Relaxed structures from a DFT study of ScCp3 adsorbed on Sc/Si-terminated ScSi(010) (axes c < a < b)

They can include metastable forms and reference structures, such as a clean host or a free molecule. Learned potentials proposed many of the starting structures, and made any amorphous part.

A slab (C15H15Sc45Si44, net moment 0.6 μB), relaxed in rev-vdW-DF2 with the first 44 atoms held:
119
Lattice="13.552 0 0 -4.034 11.804 0 0 0 30" pbc="T T F"
Sc 0.741 0.536 6
Sc 8.998 1.61 6
Sc 3.703 2.683 6
Sc 11.96 3.756 6
Sc 6.666 4.829 6
Sc 1.371 5.902 6
Sc 9.628 6.975 6
Sc 4.334 8.048 6
Sc -0.961 9.121 6
Sc 7.296 10.194 6
Sc 2.001 11.267 6
Si 3.388 0 6.562
Si 11.645 1.073 6.562
Si 6.35 2.146 6.562
Si 1.056 3.219 6.562
Si 9.313 4.292 6.562
Si 4.018 5.365 6.562
Si -1.276 6.439 6.562
Si 6.981 7.512 6.562
Si 1.686 8.585 6.562
Si 9.943 9.658 6.562
Si 4.649 10.731 6.562
Si 10.164 0 8.182
Si 4.869 1.073 8.182
Si -0.425 2.146 8.182
Si 7.832 3.219 8.182
Si 2.537 4.292 8.182
Si 10.794 5.365 8.182
Si 5.5 6.439 8.182
Si 0.205 7.512 8.182
Si 8.462 8.585 8.182
Si 3.167 9.658 8.182
Si -2.127 10.731 8.182
Sc 7.517 0.536 8.744
Sc 2.222 1.61 8.744
Sc 10.479 2.683 8.744
Sc 5.184 3.756 8.744
Sc -0.11 4.829 8.744
Sc 8.147 5.902 8.744
Sc 2.852 6.975 8.744
Sc -2.442 8.048 8.744
Sc 5.815 9.121 8.744
Sc 0.52 10.194 8.744
Sc 8.777 11.267 8.744
Sc 4.86 1.072 10.944
Sc -0.425 2.147 10.929
Sc 2.541 4.292 10.948
Sc 10.785 5.361 10.946
Sc 5.503 6.433 10.942
Sc 0.213 7.519 10.938
Sc 8.46 8.578 10.935
Sc 3.165 9.656 10.944
Sc -2.128 10.735 10.941
Sc 6.121 11.796 10.93
Sc 7.832 3.225 10.957
Si 7.517 0.545 11.494
Si 2.217 1.616 11.512
Si 10.463 2.684 11.497
Si 5.192 3.756 11.504
Si -0.107 4.83 11.477
Si 8.152 5.888 11.53
Si 2.85 6.97 11.499
Si -2.448 8.041 11.485
Si 5.812 9.114 11.495
Si 0.518 10.197 11.497
Si 8.777 11.267 11.49
Si 8.996 1.609 13.147
Si 11.965 3.748 13.056
Si 9.624 6.987 13.139
Si 0.736 0.536 13.168
Si 3.7 2.682 13.176
Si 6.671 4.826 13.173
Si 1.359 5.902 13.169
Si 4.33 8.049 13.168
Si -0.966 9.116 13.164
Si 7.294 10.191 13.158
Si 2.001 11.269 13.169
Sc 11.635 1.062 13.533
Sc 6.35 2.143 13.58
Sc 4.022 5.367 13.575
Sc -1.294 6.43 13.553
Sc 6.975 7.517 13.568
Sc 1.679 8.584 13.572
Sc 9.939 9.655 13.562
Sc 4.654 10.737 13.568
Sc -0.647 11.798 13.575
Sc 1.041 3.227 13.653
Sc 9.374 4.299 13.947
H -0.448 3.596 15.299
H 11.081 2.626 15.877
H 11.632 5.328 15.993
C 10.377 3.434 16.11
C 10.65 4.852 16.093
C 0.126 3.433 16.232
H 8.456 2.316 16.329
C 8.97 3.273 16.264
C 9.409 5.526 16.263
H 9.284 6.605 16.311
C 8.387 4.557 16.36
H 7.327 4.765 16.486
H -0.037 1.211 16.57
H 0.641 5.538 16.83
C 0.201 2.201 16.958
C 0.56 4.486 17.098
Sc 12.004 3.583 18.04
C 0.708 2.497 18.244
C 0.927 3.898 18.33
H 0.898 1.774 19.035
H 9.424 5.068 19.038
H 9.27 2.389 19.069
H 1.316 4.427 19.197
C 10.084 2.982 19.48
C 10.162 4.396 19.47
C 11.261 2.476 20.09
C 11.389 4.776 20.078
H -1.815 5.794 20.239
H 11.496 1.427 20.26
C 12.063 3.587 20.471
H -0.529 3.534 20.978

A slab (C15H15Sc45Si44, net moment 0.6 μB), relaxed in rev-vdW-DF2 with the first 44 atoms held:
119
Lattice="13.552 0 0 -4.034 11.804 0 0 0 30" pbc="T T F"
Sc 0.741 0.536 6
Sc 8.998 1.61 6
Sc 3.703 2.683 6
Sc 11.96 3.756 6
Sc 6.666 4.829 6
Sc 1.371 5.902 6
Sc 9.628 6.975 6
Sc 4.334 8.048 6
Sc -0.961 9.121 6
Sc 7.296 10.194 6
Sc 2.001 11.267 6
Si 3.388 0 6.562
Si 11.645 1.073 6.562
Si 6.35 2.146 6.562
Si 1.056 3.219 6.562
Si 9.313 4.292 6.562
Si 4.018 5.365 6.562
Si -1.276 6.439 6.562
Si 6.981 7.512 6.562
Si 1.686 8.585 6.562
Si 9.943 9.658 6.562
Si 4.649 10.731 6.562
Si 10.164 0 8.182
Si 4.869 1.073 8.182
Si -0.425 2.146 8.182
Si 7.832 3.219 8.182
Si 2.537 4.292 8.182
Si 10.794 5.365 8.182
Si 5.5 6.439 8.182
Si 0.205 7.512 8.182
Si 8.462 8.585 8.182
Si 3.167 9.658 8.182
Si -2.127 10.731 8.182
Sc 7.517 0.536 8.744
Sc 2.222 1.61 8.744
Sc 10.479 2.683 8.744
Sc 5.184 3.756 8.744
Sc -0.11 4.829 8.744
Sc 8.147 5.902 8.744
Sc 2.852 6.975 8.744
Sc -2.442 8.048 8.744
Sc 5.815 9.121 8.744
Sc 0.52 10.194 8.744
Sc 8.777 11.267 8.744
Sc 10.167 0.005 10.942
Sc 4.869 1.07 10.941
Sc -0.426 2.144 10.946
Sc 7.834 3.218 10.943
Sc 2.537 4.293 10.929
Sc 10.787 5.361 10.938
Sc 5.509 6.443 10.931
Sc 0.211 7.52 10.947
Sc 8.46 8.585 10.942
Sc -2.125 10.733 10.938
Sc 3.159 9.659 10.956
Si 7.51 0.527 11.501
Si 2.22 1.615 11.51
Si 10.483 2.684 11.498
Si 5.185 3.755 11.491
Si -0.11 4.828 11.478
Si 8.151 5.903 11.496
Si 2.855 6.99 11.498
Si -2.436 8.053 11.486
Si 5.806 9.123 11.493
Si 0.529 10.187 11.529
Si 8.778 11.27 11.499
Si 1.378 5.897 13.059
Si 4.335 8.049 13.146
Si -0.974 9.13 13.14
Si 0.739 0.544 13.169
Si 8.998 1.609 13.171
Si 3.704 2.688 13.167
Si 11.965 3.769 13.166
Si 6.671 4.827 13.162
Si 9.634 6.978 13.166
Si 7.292 10.197 13.169
Si 2 11.26 13.171
Sc 4.033 5.372 13.534
Sc 3.384 0.006 13.57
Sc 11.644 1.077 13.577
Sc 6.347 2.141 13.568
Sc 9.318 4.297 13.572
Sc -1.263 6.453 13.554
Sc 6.975 7.508 13.566
Sc 9.946 9.662 13.565
Sc 4.649 10.73 13.578
Sc 1.054 3.237 13.654
Sc 1.66 8.53 13.947
H 1.085 4.775 15.299
H 2.682 6.372 15.88
H -0.051 6.737 16.009
C 2.151 7.301 16.117
C 0.721 7.509 16.096
C 1.097 4.173 16.228
C 2.764 8.578 16.265
H 3.836 8.751 16.328
C 0.491 8.903 16.259
H -0.487 9.375 16.307
C 1.742 9.552 16.352
H 3.276 3.668 16.505
H 1.894 10.622 16.472
C 2.269 3.729 16.919
H -1.05 4.297 16.884
C -0.014 4.063 17.123
Sc 1.498 5.798 18.043
C 1.871 3.32 18.212
C 0.472 3.525 18.337
H 1.305 8.786 18.925
H 2.525 2.914 18.981
H -0.127 3.298 19.216
H 3.742 7.685 19.192
C 1.524 7.839 19.412
C 2.808 7.255 19.547
C 0.571 6.95 19.981
H -0.501 7.12 20.052
C 2.659 6.003 20.195
H 3.461 5.313 20.45
C 1.276 5.818 20.472
H 0.838 4.962 20.977

A slab (C15H15Sc45Si44, net moment 0.9 μB), relaxed in rev-vdW-DF2 with the first 44 atoms held:
119
Lattice="13.552 0 0 -4.034 11.804 0 0 0 30" pbc="T T F"
Sc 0.741 0.536 6
Sc 8.998 1.61 6
Sc 3.703 2.683 6
Sc 11.96 3.756 6
Sc 6.666 4.829 6
Sc 1.371 5.902 6
Sc 9.628 6.975 6
Sc 4.334 8.048 6
Sc -0.961 9.121 6
Sc 7.296 10.194 6
Sc 2.001 11.267 6
Si 3.388 0 6.562
Si 11.645 1.073 6.562
Si 6.35 2.146 6.562
Si 1.056 3.219 6.562
Si 9.313 4.292 6.562
Si 4.018 5.365 6.562
Si -1.276 6.439 6.562
Si 6.981 7.512 6.562
Si 1.686 8.585 6.562
Si 9.943 9.658 6.562
Si 4.649 10.731 6.562
Si 10.164 0 8.182
Si 4.869 1.073 8.182
Si -0.425 2.146 8.182
Si 7.832 3.219 8.182
Si 2.537 4.292 8.182
Si 10.794 5.365 8.182
Si 5.5 6.439 8.182
Si 0.205 7.512 8.182
Si 8.462 8.585 8.182
Si 3.167 9.658 8.182
Si -2.127 10.731 8.182
Sc 7.517 0.536 8.744
Sc 2.222 1.61 8.744
Sc 10.479 2.683 8.744
Sc 5.184 3.756 8.744
Sc -0.11 4.829 8.744
Sc 8.147 5.902 8.744
Sc 2.852 6.975 8.744
Sc -2.442 8.048 8.744
Sc 5.815 9.121 8.744
Sc 0.52 10.194 8.744
Sc 8.777 11.267 8.744
Sc 10.168 0 10.949
Sc 4.881 1.075 10.941
Sc -0.427 2.15 10.937
Sc 7.818 3.212 10.941
Sc 2.53 4.292 10.943
Sc 10.794 5.377 10.942
Sc 5.493 6.442 10.943
Sc 8.461 8.581 10.935
Sc 3.174 9.659 10.943
Sc -2.121 10.722 10.925
Sc 0.199 7.511 10.96
Si 7.527 0.534 11.504
Si 2.228 1.601 11.485
Si 10.472 2.686 11.477
Si 5.179 3.758 11.498
Si -0.115 4.849 11.507
Si 8.146 5.902 11.487
Si 2.837 6.97 11.501
Si -2.436 8.039 11.525
Si 5.817 9.125 11.501
Si 0.521 10.19 11.491
Si 8.78 11.264 11.495
Si 0.761 0.505 13.115
Si 11.928 3.794 13.052
Si 9.611 6.981 13.14
Si -0.96 9.134 13.141
Si 9.021 1.613 13.183
Si 3.701 2.678 13.165
Si 6.661 4.832 13.168
Si 1.36 5.884 13.169
Si 4.327 8.049 13.172
Si 7.302 10.211 13.173
Si 2.006 11.261 13.171
Sc 11.706 1.112 13.647
Sc 6.357 2.147 13.574
Sc 1.036 3.164 13.581
Sc 9.306 4.299 13.56
Sc 4.006 5.362 13.571
Sc 6.981 7.519 13.565
Sc 1.677 8.578 13.585
Sc 9.946 9.659 13.564
Sc 4.654 10.732 13.58
Sc -0.644 11.796 13.563
Sc -1.299 6.476 13.964
H -0.336 3.61 15.2
H 11.159 2.037 15.822
C -0.213 2.713 15.831
H 11.383 4.414 16.058
C 12.182 1.933 16.217
H 0.522 5.205 16.193
C -1.751 5.418 16.229
C -0.374 5.824 16.241
H 9.914 6.614 16.276
C 11.001 6.591 16.275
C -0.354 7.24 16.276
C -1.694 7.708 16.29
H -1.995 8.753 16.33
H 0.542 7.858 16.35
H 1.856 2.837 16.731
C 0.84 2.445 16.769
C 12.562 1.167 17.353
C 0.351 1.467 17.675
H 11.915 0.483 17.898
Sc -0.946 3.657 17.899
H 0.913 1.034 18.501
H 10.521 5.68 19.139
C 11.258 4.971 19.509
H -0.455 6.228 19.647
H 10.088 3.066 19.671
C 11.036 3.591 19.762
C -0.935 5.26 19.778
C 12.269 3.03 20.202
C -0.301 4.062 20.205
H 12.43 1.997 20.499
H 0.738 3.959 20.508

A slab (C15H15Sc45Si44, net moment 0.6 μB), relaxed in rev-vdW-DF2 with the first 44 atoms held:
119
Lattice="13.552 0 0 -4.034 11.804 0 0 0 30" pbc="T T F"
Sc 0.741 0.536 6
Sc 8.998 1.61 6
Sc 3.703 2.683 6
Sc 11.96 3.756 6
Sc 6.666 4.829 6
Sc 1.371 5.902 6
Sc 9.628 6.975 6
Sc 4.334 8.048 6
Sc -0.961 9.121 6
Sc 7.296 10.194 6
Sc 2.001 11.267 6
Si 3.388 0 6.562
Si 11.645 1.073 6.562
Si 6.35 2.146 6.562
Si 1.056 3.219 6.562
Si 9.313 4.292 6.562
Si 4.018 5.365 6.562
Si -1.276 6.439 6.562
Si 6.981 7.512 6.562
Si 1.686 8.585 6.562
Si 9.943 9.658 6.562
Si 4.649 10.731 6.562
Si 10.164 0 8.182
Si 4.869 1.073 8.182
Si -0.425 2.146 8.182
Si 7.832 3.219 8.182
Si 2.537 4.292 8.182
Si 10.794 5.365 8.182
Si 5.5 6.439 8.182
Si 0.205 7.512 8.182
Si 8.462 8.585 8.182
Si 3.167 9.658 8.182
Si -2.127 10.731 8.182
Sc 7.517 0.536 8.744
Sc 2.222 1.61 8.744
Sc 10.479 2.683 8.744
Sc 5.184 3.756 8.744
Sc -0.11 4.829 8.744
Sc 8.147 5.902 8.744
Sc 2.852 6.975 8.744
Sc -2.442 8.048 8.744
Sc 5.815 9.121 8.744
Sc 0.52 10.194 8.744
Sc 8.777 11.267 8.744
Sc 10.164 0.002 10.946
Sc 4.868 1.077 10.941
Sc -0.429 2.141 10.942
Sc 7.829 3.217 10.938
Sc 10.796 5.365 10.942
Sc 5.493 6.431 10.947
Sc 0.195 7.507 10.93
Sc 8.469 8.589 10.938
Sc 3.166 9.658 10.929
Sc -2.131 10.732 10.943
Sc 2.545 4.292 10.956
Si 7.518 0.531 11.509
Si 2.228 1.619 11.501
Si 10.478 2.681 11.499
Si 5.176 3.764 11.529
Si -0.101 4.827 11.493
Si 8.14 5.898 11.486
Si 2.849 6.96 11.497
Si -2.447 8.047 11.496
Si 5.814 9.123 11.478
Si 0.519 10.196 11.491
Si 8.773 11.267 11.499
Si 6.678 4.82 13.14
Si 1.369 5.902 13.146
Si 4.326 8.054 13.057
Si 0.74 0.538 13.171
Si 8.999 1.602 13.169
Si 3.704 2.691 13.172
Si 11.964 3.754 13.169
Si 9.622 6.973 13.166
Si -0.967 9.124 13.162
Si 7.289 10.182 13.168
Si 1.998 11.263 13.166
Sc 1.671 8.578 13.533
Sc 3.391 0.005 13.568
Sc 11.645 1.07 13.577
Sc 6.354 2.14 13.57
Sc 1.056 3.221 13.578
Sc 9.31 4.289 13.565
Sc -1.271 6.442 13.566
Sc 6.966 7.498 13.554
Sc 9.937 9.654 13.572
Sc 4.647 10.714 13.654
Sc 4.045 5.42 13.946
H 4.549 9.184 15.301
H 2.982 7.561 15.868
H 5.72 7.254 15.998
C 4.966 6.466 16.093
C 3.532 6.643 16.108
C 4.543 9.783 16.233
H 6.212 4.627 16.317
C 5.225 5.078 16.266
H 1.877 5.16 16.323
C 2.946 5.354 16.261
C 3.988 4.403 16.36
H 3.858 3.331 16.486
H 2.365 10.281 16.525
H 6.694 9.656 16.876
C 3.373 10.219 16.933
C 5.659 9.889 17.122
Sc 4.16 8.144 18.04
C 3.778 10.619 18.227
C 5.179 10.417 18.343
H 3.127 11.014 19.004
H 4.89 5.264 19.069
H 2.267 5.828 19.052
H 5.782 10.635 19.222
C 4.432 6.157 19.485
C 3.048 6.458 19.471
C 5.114 7.242 20.098
C 2.863 7.732 20.07
H 1.912 8.237 20.223
H 6.186 7.308 20.275
C 4.141 8.211 20.47
H 4.338 9.153 20.975
